Relaxed structures: Fm-3m Ag(100) on Pm-3m NbO(100)

2 cells of Ag(100) on 1 of NbO(100), with [010] along [010]; the film is strained by +3.1% and +3.1% in the plane and −4.2% along its normal. The learned potential PET-MAD placed the film on the substrate, for up to three pairs of terminations. DFT then relaxed up to 6 Å on each side of the interface, with the rest of the substrate held and the rest of the film rigid, and the same atoms of each slab alone.

The interface (12 Ag, 9 Nb and 9 O atoms), relaxed in r2SCAN+rVV10:
30
Lattice="4.2084 0 0 0 4.2084 0 0 0 35.84" pbc="T T F"
O 2.096 0.006 6.683
O 4.202 2.11 6.684
Nb 2.103 2.116 6.813
Nb 4.204 2.11 8.706
Nb 2.101 4.202 8.706
O 4.204 0.006 8.875
O 2.093 0.007 10.899
O 4.203 2.107 10.9
Nb 2.101 2.11 10.972
Nb 2.098 0.003 13.001
O 4.203 0.004 13.02
Nb 4.205 2.108 13.001
O 2.099 0.005 15.11
Nb 2.1 2.109 15.085
O 4.203 2.109 15.11
O 4.203 0.004 16.984
Nb 2.1 0.005 17.216
Nb 4.206 2.108 17.216
Ag 2.104 2.108 19.296
Ag 0.002 0.003 19.559
Ag 2.107 0.003 21.385
Ag 0.001 2.107 21.385
Ag 0.003 0.002 23.305
Ag 2.107 2.107 23.309
Ag 2.108 0.002 25.243
Ag 0.003 2.106 25.243
Ag 0 0.001 27.206
Ag 2.104 2.105 27.206
Ag 2.103 0.003 29.118
Ag 4.207 2.107 29.118

The slab of Pm-3m NbO(100) alone (9 Nb and 9 O atoms), relaxed in r2SCAN+rVV10:
18
Lattice="4.2084 0 0 0 4.2084 0 0 0 25.6" pbc="T T F"
O 2.096 0.006 7.27
O 4.202 2.11 7.271
Nb 2.103 2.116 7.4
Nb 4.204 2.11 9.293
Nb 2.101 4.202 9.293
O 4.204 0.006 9.462
O 2.093 0.007 11.486
O 4.203 2.107 11.487
Nb 2.101 2.11 11.559
Nb 2.1 0.007 13.569
Nb 4.198 2.107 13.569
O 4.204 0.003 13.673
O 2.098 0.01 15.708
O 4.202 2.104 15.708
Nb 2.098 2.114 15.797
Nb 4.203 2.117 17.747
Nb 2.1 4.201 17.747
O 4.203 0.017 18.127

The strained slab of Fm-3m Ag(100) alone (12 Ag atoms), relaxed in r2SCAN+rVV10:
12
Lattice="4.2084 0 0 0 4.2084 0 0 0 23.04" pbc="T T F"
Ag 2.119 2.1 6.68
Ag 0.015 4.205 6.68
Ag 0.015 2.1 8.597
Ag 2.119 4.204 8.597
Ag 2.12 2.1 10.524
Ag 0.016 4.204 10.524
Ag 0.016 2.1 12.493
Ag 2.121 4.204 12.493
Ag 2.117 2.099 14.456
Ag 0.013 4.203 14.456
Ag 0.012 2.1 16.367
Ag 2.116 4.205 16.367
